Relaxed structures: R-3m Ti5Al2C3(0001) on P-6m2 WC(10-11)

8 cells of Ti5Al2C3(0001) on 6 of WC(10-11), with [5-4-10] along [11-2-3]; the film is strained by +2.4% and −0.7% in the plane and −0.4% along its normal. The learned potential PET-MAD placed the film on the substrate, for up to three pairs of terminations. DFT then relaxed up to 6 Å on each side of the interface, with the rest of the substrate held and the rest of the film rigid, and the same atoms of each slab alone.

The strained slab of R-3m Ti5Al2C3(0001) alone (16 Al, 24 C and 40 Ti atoms), relaxed in r2SCAN+rVV10:
80
Lattice="-2.9049 7.5774 0 -7.2623 -3.7887 0 0 0 26.88" pbc="T T F"
Ti -5.535 -2.567 6.584
Ti -7.532 -0.199 6.584
Ti -4.446 0.275 6.584
Ti -1.359 0.748 6.584
Ti -9.53 2.169 6.584
Ti -6.443 2.642 6.584
Ti -3.357 3.116 6.584
Ti -5.354 5.484 6.584
C -7.231 -1.939 7.586
C -4.144 -1.465 7.586
C -6.141 0.903 7.586
C -3.055 1.376 7.586
C -8.139 3.271 7.586
C -5.052 3.744 7.586
C -1.966 4.218 7.586
C -3.963 6.586 7.586
Ti -5.841 -0.833 8.918
Ti -2.754 -0.359 8.918
Ti -7.838 1.535 8.918
Ti -4.752 2.009 8.918
Ti -1.665 2.482 8.918
Ti -9.835 3.903 8.918
Ti -6.749 4.377 8.918
Ti -3.662 4.851 8.918
C -5.539 -2.569 10.191
C -7.537 -0.201 10.191
C -4.45 0.273 10.191
C -1.364 0.747 10.191
C -9.534 2.167 10.191
C -6.447 2.641 10.191
C -3.361 3.114 10.191
C -5.358 5.482 10.191
Ti -7.232 -1.941 11.258
Ti -4.146 -1.467 11.258
Ti -6.143 0.901 11.258
Ti -3.056 1.375 11.258
Ti -8.14 3.269 11.258
Ti -5.053 3.742 11.258
Ti -1.967 4.216 11.258
Ti -3.964 6.584 11.258
Al -5.837 -0.838 13.538
Al -2.75 -0.365 13.538
Al -7.834 1.53 13.538
Al -4.747 2.003 13.538
Al -1.661 2.477 13.538
Al -9.831 3.897 13.538
Al -6.744 4.371 13.538
Al -3.658 4.845 13.538
Ti -7.235 -1.936 15.781
Ti -4.148 -1.463 15.781
Ti -6.145 0.905 15.781
Ti -3.059 1.379 15.781
Ti -8.142 3.273 15.781
Ti -5.056 3.747 15.781
Ti -1.969 4.22 15.781
Ti -3.966 6.588 15.781
C -5.541 -2.566 16.918
C -7.538 -0.198 16.918
C -4.452 0.276 16.918
C -1.366 0.749 16.918
C -9.536 2.17 16.918
C -6.449 2.644 16.918
C -3.363 3.117 16.918
C -5.36 5.485 16.918
Ti -5.845 -0.828 18.071
Ti -2.759 -0.355 18.071
Ti -7.842 1.54 18.071
Ti -4.756 2.014 18.071
Ti -1.669 2.487 18.071
Ti -9.839 3.908 18.071
Ti -6.753 4.381 18.071
Ti -3.666 4.855 18.071
Al -7.255 -1.921 20.291
Al -4.168 -1.447 20.291
Al -6.165 0.921 20.291
Al -3.079 1.394 20.291
Al -8.162 3.289 20.291
Al -5.076 3.762 20.291
Al -1.99 4.236 20.291
Al -3.987 6.604 20.291

The interface (16 Al, 66 C, 40 Ti and 42 W atoms), relaxed in r2SCAN+rVV10:
164
Lattice="-2.9049 7.5774 0 -7.2623 -3.7887 0 0 0 40.32" pbc="T T F"
C -7.265 -0.844 6.539
C -4.36 -0.844 6.539
C -8.717 2.945 6.539
C -5.812 2.945 6.539
C -2.908 2.945 6.539
C -4.36 6.734 6.539
W -5.808 -2.392 6.825
W -7.26 1.397 6.825
W -4.355 1.397 6.825
W -1.45 1.397 6.825
W -5.808 5.185 6.825
W -2.903 5.185 6.825
C -7.263 -2.931 8.381
C -8.715 0.858 8.381
C -5.81 0.858 8.381
C -2.905 0.858 8.381
C -7.263 4.646 8.381
C -4.358 4.646 8.381
W -7.263 -0.765 8.674
W -4.358 -0.765 8.674
W -8.716 3.023 8.674
W -5.811 3.023 8.674
W -2.906 3.023 8.674
W -4.358 6.812 8.674
C -5.811 -1.276 10.277
C -2.906 -1.276 10.277
C -7.264 2.513 10.277
C -4.359 2.513 10.277
C -1.454 2.513 10.277
C -2.906 6.301 10.277
W -7.262 -2.887 10.581
W -8.715 0.901 10.581
W -5.81 0.901 10.581
W -2.905 0.901 10.581
W -7.262 4.69 10.581
W -4.357 4.69 10.581
C -7.262 0.393 12.16
C -4.357 0.393 12.16
C -1.453 0.393 12.16
C -8.715 4.182 12.16
C -5.81 4.182 12.16
C -2.905 4.182 12.16
W -5.81 -1.223 12.473
W -2.905 -1.223 12.473
W -7.262 2.566 12.473
W -4.357 2.566 12.473
W -1.453 2.566 12.473
W -2.905 6.355 12.473
C -7.265 -1.725 14.05
C -4.358 -1.726 14.049
C -8.714 2.06 14.044
C -5.81 2.058 14.047
C -2.907 2.06 14.049
C -4.358 5.851 14.045
W -7.264 0.445 14.347
W -4.357 0.448 14.35
W -8.715 4.24 14.345
W -5.812 4.235 14.343
W -2.908 4.234 14.346
W -1.451 0.452 14.35
C -5.812 -0.058 15.926
C -2.906 -0.056 15.922
C -7.261 3.735 15.899
C -4.356 3.729 15.917
C -1.456 3.732 15.922
C -2.906 7.527 15.917
W -8.722 2.115 16.229
W -5.811 2.114 16.25
W -4.356 5.896 16.234
W -7.262 -1.667 16.267
W -4.35 -1.676 16.254
W -2.898 2.121 16.265
C -7.269 1.631 17.791
C -4.34 1.61 17.845
C -1.445 1.633 17.848
C -2.92 5.403 17.825
C -5.806 -2.162 17.854
C -5.785 5.411 17.859
W -5.779 0.007 18.045
W -2.889 -0.02 18.037
W -7.305 3.773 18.019
W -2.947 7.546 18.049
W -8.705 0.048 18.06
W -4.381 3.779 18.055
Al -4.717 5.879 19.829
Al -1.313 1.539 19.939
Al -5.673 -2.213 19.953
Al -4.223 1.215 20.015
Al -8.877 2.462 19.962
Al -6.024 3.249 20.221
Al -7.123 0.315 20.275
Al -2.913 3.725 20.273
Ti -3.754 -0.923 22.203
Ti -3.512 7.129 22.208
Ti -6.857 -1.401 22.348
Ti -8.805 1 22.348
Ti -5.752 1.471 22.348
Ti -2.684 1.948 22.334
Ti -7.708 3.822 22.281
Ti -4.621 4.325 22.303
C -6.521 -3.138 23.428
C -5.426 -0.289 23.423
C -2.348 0.174 23.367
C -6.342 4.951 23.421
C -7.425 2.104 23.486
C -4.348 2.578 23.48
C -1.268 3.036 23.483
C -3.252 5.429 23.451
Ti -5.122 -2.014 24.569
Ti -7.12 0.345 24.607
Ti -4.037 0.804 24.573
Ti -0.966 1.271 24.568
Ti -9.125 2.734 24.589
Ti -6.033 3.218 24.596
Ti -2.957 3.68 24.606
Ti -4.952 6.056 24.552
Al -6.802 -1.398 26.848
Al -3.715 -0.925 26.848
Al -8.799 0.97 26.848
Al -5.712 1.443 26.848
Al -2.626 1.917 26.848
Al -7.71 3.811 26.848
Al -4.623 4.285 26.848
Al -3.534 7.126 26.848
Ti -5.112 -2.026 29.128
Ti -7.109 0.342 29.128
Ti -4.023 0.816 29.128
Ti -0.937 1.289 29.128
Ti -9.107 2.71 29.128
Ti -6.02 3.184 29.128
Ti -2.934 3.657 29.128
Ti -4.931 6.025 29.128
C -6.507 -3.127 30.193
C -5.417 -0.286 30.193
C -2.331 0.188 30.193
C -7.414 2.082 30.193
C -4.328 2.556 30.193
C -1.241 3.029 30.193
C -6.325 4.924 30.193
C -3.239 5.397 30.193
Ti -6.813 -1.39 31.464
Ti -3.726 -0.916 31.464
Ti -8.81 0.978 31.464
Ti -5.723 1.452 31.464
Ti -2.637 1.925 31.464
Ti -7.721 3.82 31.464
Ti -4.634 4.293 31.464
Ti -3.545 7.135 31.464
C -5.118 -2.021 32.785
C -7.115 0.347 32.785
C -4.028 0.821 32.785
C -0.942 1.294 32.785
C -9.112 2.715 32.785
C -6.026 3.189 32.785
C -2.939 3.662 32.785
C -4.936 6.03 32.785
Ti -6.518 -3.119 33.799
Ti -5.429 -0.277 33.799
Ti -2.342 0.196 33.799
Ti -7.426 2.091 33.799
Ti -4.339 2.564 33.799
Ti -1.253 3.038 33.799
Ti -6.337 4.932 33.799
Ti -3.25 5.406 33.799

The strained slab of R-3m Ti5Al2C3(0001) alone (16 Al, 24 C and 40 Ti atoms), relaxed in r2SCAN+rVV10:
80
Lattice="-2.9049 7.5774 0 -7.2623 -3.7887 0 0 0 26.88" pbc="T T F"
Al -5.129 -1.987 6.582
Al -7.126 0.381 6.582
Al -4.04 0.854 6.582
Al -0.953 1.328 6.582
Al -9.123 2.749 6.582
Al -6.037 3.222 6.582
Al -2.95 3.696 6.582
Al -4.948 6.064 6.582
Ti -6.813 -1.366 8.787
Ti -3.727 -0.892 8.787
Ti -8.81 1.002 8.787
Ti -5.724 1.476 8.787
Ti -2.637 1.95 8.787
Ti -7.721 3.844 8.787
Ti -4.635 4.317 8.787
Ti -3.545 7.159 8.787
C -6.51 -3.103 9.947
C -5.421 -0.261 9.947
C -2.334 0.212 9.946
C -7.418 2.107 9.947
C -4.332 2.58 9.946
C -1.245 3.054 9.947
C -6.329 4.948 9.946
C -3.242 5.422 9.946
Ti -5.117 -2 11.072
Ti -7.114 0.368 11.072
Ti -4.028 0.842 11.072
Ti -0.942 1.315 11.072
Ti -9.112 2.736 11.072
Ti -6.025 3.21 11.072
Ti -2.939 3.683 11.072
Ti -4.936 6.051 11.072
Al -6.801 -1.378 13.342
Al -3.714 -0.905 13.342
Al -8.798 0.99 13.342
Al -5.712 1.463 13.342
Al -2.625 1.937 13.342
Al -7.709 3.831 13.342
Al -4.622 4.305 13.342
Al -3.533 7.146 13.342
Ti -5.111 -2.006 15.622
Ti -7.109 0.362 15.622
Ti -4.022 0.835 15.622
Ti -0.936 1.309 15.622
Ti -9.106 2.73 15.622
Ti -6.019 3.203 15.622
Ti -2.933 3.677 15.622
Ti -4.93 6.045 15.622
C -6.506 -3.108 16.687
C -5.416 -0.266 16.687
C -2.33 0.207 16.687
C -7.413 2.102 16.687
C -4.327 2.575 16.687
C -1.241 3.049 16.687
C -6.324 4.943 16.687
C -3.238 5.417 16.687
Ti -6.812 -1.37 17.958
Ti -3.725 -0.896 17.958
Ti -8.809 0.998 17.958
Ti -5.723 1.472 17.958
Ti -2.636 1.945 17.958
Ti -7.72 3.84 17.958
Ti -4.633 4.313 17.958
Ti -3.544 7.155 17.958
C -5.117 -2.001 19.279
C -7.114 0.367 19.279
C -4.027 0.841 19.279
C -0.941 1.314 19.279
C -9.111 2.735 19.279
C -6.025 3.208 19.279
C -2.938 3.682 19.279
C -4.935 6.05 19.279
Ti -6.517 -3.099 20.293
Ti -5.428 -0.258 20.293
Ti -2.341 0.216 20.293
Ti -7.425 2.11 20.293
Ti -4.338 2.584 20.293
Ti -1.252 3.058 20.293
Ti -6.336 4.952 20.293
Ti -3.249 5.425 20.293

The interface (16 Al, 66 C, 40 Ti and 42 W atoms), relaxed in r2SCAN+rVV10:
164
Lattice="-2.9049 7.5774 0 -7.2623 -3.7887 0 0 0 40.32" pbc="T T F"
C -7.265 -0.844 6.516
C -4.36 -0.844 6.516
C -8.717 2.945 6.516
C -5.812 2.945 6.516
C -2.908 2.945 6.516
C -4.36 6.734 6.516
W -5.808 -2.392 6.802
W -7.26 1.397 6.802
W -4.355 1.397 6.802
W -1.45 1.397 6.802
W -5.808 5.185 6.802
W -2.903 5.185 6.802
C -7.263 -2.931 8.358
C -8.715 0.858 8.358
C -5.81 0.858 8.358
C -2.905 0.858 8.358
C -7.263 4.646 8.358
C -4.358 4.646 8.358
W -7.263 -0.765 8.65
W -4.358 -0.765 8.65
W -8.716 3.023 8.65
W -5.811 3.023 8.65
W -2.906 3.023 8.65
W -4.358 6.812 8.65
C -5.811 -1.276 10.254
C -2.906 -1.276 10.254
C -7.264 2.513 10.254
C -4.359 2.513 10.254
C -1.454 2.513 10.254
C -2.906 6.301 10.254
W -7.262 -2.887 10.558
W -8.715 0.901 10.558
W -5.81 0.901 10.558
W -2.905 0.901 10.558
W -7.262 4.69 10.558
W -4.357 4.69 10.558
C -7.262 0.393 12.136
C -4.357 0.393 12.136
C -1.453 0.393 12.136
C -8.715 4.182 12.136
C -5.81 4.182 12.136
C -2.905 4.182 12.136
W -5.81 -1.223 12.45
W -2.905 -1.223 12.45
W -7.262 2.566 12.45
W -4.357 2.566 12.45
W -1.453 2.566 12.45
W -2.905 6.355 12.45
C -7.262 -1.727 14.021
C -4.357 -1.728 14.02
C -8.716 2.06 14.026
C -5.813 2.064 14.027
C -2.905 2.063 14.026
C -4.357 5.848 14.024
W -1.454 0.446 14.32
W -7.261 0.452 14.327
W -4.358 0.452 14.322
W -8.717 4.234 14.323
W -5.811 4.234 14.323
W -2.904 4.237 14.327
C -5.811 -0.051 15.895
C -2.903 -0.054 15.878
C -7.265 3.732 15.9
C -4.359 3.731 15.902
C -1.454 3.732 15.9
C -2.903 7.518 15.895
W -7.261 -1.681 16.211
W -4.364 -1.673 16.205
W -8.707 2.122 16.243
W -5.81 2.122 16.243
W -2.898 2.113 16.231
W -4.359 5.903 16.226
C -5.825 -2.171 17.805
C -7.253 1.634 17.826
C -4.352 1.626 17.83
C -1.428 1.623 17.838
C -5.818 5.42 17.765
C -2.888 5.397 17.822
W -8.696 -0.021 18.015
W -5.85 -0.031 18.024
W -2.947 -0.016 17.996
W -0.024 -0.009 18.03
W -7.252 3.837 18.038
W -4.329 3.799 18.019
Al -7.632 -1.71 19.813
Al -4.523 -1.338 19.936
Al -7.124 1.538 19.915
Al -4.218 1.585 19.923
Al -2.765 4.997 19.991
Al -1.667 -0.558 20.2
Al -8.732 3.707 20.252
Al -5.673 4.084 20.253
Ti -6.425 -0.461 22.215
Ti -2.292 2.854 22.208
Ti -3.354 0.027 22.273
Ti -0.268 0.526 22.294
Ti -8.491 1.934 22.321
Ti -5.403 2.378 22.333
Ti -7.357 4.78 22.326
Ti -4.298 5.249 22.329
C -8.16 0.161 23.302
C -5.073 0.637 23.345
C -1.986 1.15 23.346
C -3.973 3.486 23.342
C -6.157 -2.158 23.372
C -7.078 3.024 23.391
C -5.971 5.882 23.394
C -2.896 6.354 23.39
Ti -7.855 -1.542 24.628
Ti -4.768 -1.068 24.646
Ti -6.773 1.276 24.645
Ti -3.674 1.764 24.639
Ti -2.592 4.593 24.646
Ti -1.681 -0.592 24.656
Ti -8.769 3.664 24.659
Ti -5.678 4.13 24.664
C -6.466 -0.445 25.936
C -3.38 0.029 25.936
C -0.293 0.502 25.936
C -8.463 1.923 25.936
C -5.377 2.397 25.936
C -2.29 2.87 25.936
C -7.374 4.765 25.936
C -4.287 5.238 25.936
Ti -6.16 -2.185 27.004
Ti -8.157 0.183 27.004
Ti -5.071 0.657 27.004
Ti -1.984 1.131 27.004
Ti -7.068 3.025 27.004
Ti -3.981 3.498 27.004
Ti -5.978 5.866 27.004
Ti -2.892 6.34 27.004
Al -7.851 -1.556 29.284
Al -4.764 -1.082 29.284
Al -1.678 -0.609 29.284
Al -6.762 1.286 29.284
Al -3.675 1.759 29.284
Al -8.759 3.654 29.284
Al -5.672 4.127 29.284
Al -2.586 4.601 29.284
Ti -6.162 -2.178 31.535
Ti -8.159 0.19 31.535
Ti -5.073 0.664 31.535
Ti -1.986 1.137 31.535
Ti -7.07 3.031 31.535
Ti -3.984 3.505 31.535
Ti -5.981 5.873 31.535
Ti -2.894 6.347 31.535
C -6.466 -0.439 32.675
C -3.38 0.035 32.675
C -0.294 0.508 32.675
C -8.464 1.929 32.675
C -5.377 2.402 32.675
C -2.291 2.876 32.675
C -7.374 4.77 32.675
C -4.288 5.244 32.675
Ti -7.859 -1.541 33.805
Ti -4.772 -1.067 33.805
Ti -1.686 -0.594 33.805
Ti -6.77 1.301 33.805
Ti -3.683 1.774 33.805
Ti -8.767 3.669 33.805
Ti -5.68 4.142 33.805
Ti -2.594 4.616 33.805

The strained slab of R-3m Ti5Al2C3(0001) alone (16 Al, 24 C and 40 Ti atoms), relaxed in r2SCAN+rVV10:
80
Lattice="-2.9049 7.5774 0 -7.2623 -3.7887 0 0 0 26.88" pbc="T T F"
Al -7.843 -1.523 6.572
Al -4.757 -1.049 6.572
Al -1.671 -0.576 6.572
Al -6.754 1.319 6.572
Al -3.667 1.792 6.572
Al -8.751 3.687 6.572
Al -5.665 4.16 6.572
Al -2.578 4.634 6.572
Ti -6.426 -0.433 8.787
Ti -3.34 0.041 8.787
Ti -0.253 0.514 8.787
Ti -8.424 1.935 8.787
Ti -5.337 2.408 8.787
Ti -2.251 2.882 8.787
Ti -7.334 4.776 8.787
Ti -4.248 5.25 8.787
C -6.131 -2.168 9.876
C -8.129 0.2 9.876
C -5.042 0.673 9.876
C -1.956 1.147 9.876
C -7.039 3.041 9.876
C -3.953 3.515 9.876
C -5.95 5.883 9.876
C -2.863 6.356 9.876
Ti -7.827 -1.537 11.151
Ti -4.741 -1.064 11.151
Ti -1.654 -0.59 11.151
Ti -6.738 1.304 11.151
Ti -3.651 1.778 11.151
Ti -8.735 3.672 11.151
Ti -5.649 4.146 11.151
Ti -2.562 4.62 11.151
C -6.436 -0.432 12.445
C -3.35 0.042 12.445
C -0.263 0.515 12.445
C -8.433 1.936 12.445
C -5.347 2.41 12.445
C -2.26 2.883 12.445
C -7.344 4.778 12.445
C -4.258 5.251 12.445
Ti -6.13 -2.171 13.513
Ti -8.127 0.196 13.513
Ti -5.041 0.67 13.513
Ti -1.954 1.144 13.513
Ti -7.038 3.038 13.513
Ti -3.951 3.512 13.513
Ti -5.948 5.879 13.513
Ti -2.862 6.353 13.513
Al -7.821 -1.543 15.793
Al -4.734 -1.069 15.793
Al -1.648 -0.596 15.793
Al -6.732 1.299 15.793
Al -3.645 1.772 15.793
Al -8.729 3.667 15.793
Al -5.642 4.14 15.793
Al -2.556 4.614 15.793
Ti -6.132 -2.165 18.044
Ti -8.129 0.203 18.044
Ti -5.043 0.677 18.044
Ti -1.956 1.15 18.044
Ti -7.04 3.045 18.044
Ti -3.954 3.518 18.044
Ti -5.951 5.886 18.044
Ti -2.864 6.36 18.044
C -6.436 -0.426 19.184
C -3.35 0.048 19.184
C -0.264 0.521 19.184
C -8.434 1.942 19.184
C -5.347 2.416 19.184
C -2.261 2.889 19.184
C -7.344 4.784 19.184
C -4.258 5.257 19.184
Ti -7.829 -1.528 20.314
Ti -4.742 -1.054 20.314
Ti -1.656 -0.581 20.314
Ti -6.74 1.314 20.314
Ti -3.653 1.787 20.314
Ti -8.737 3.682 20.314
Ti -5.65 4.155 20.314
Ti -2.564 4.629 20.314
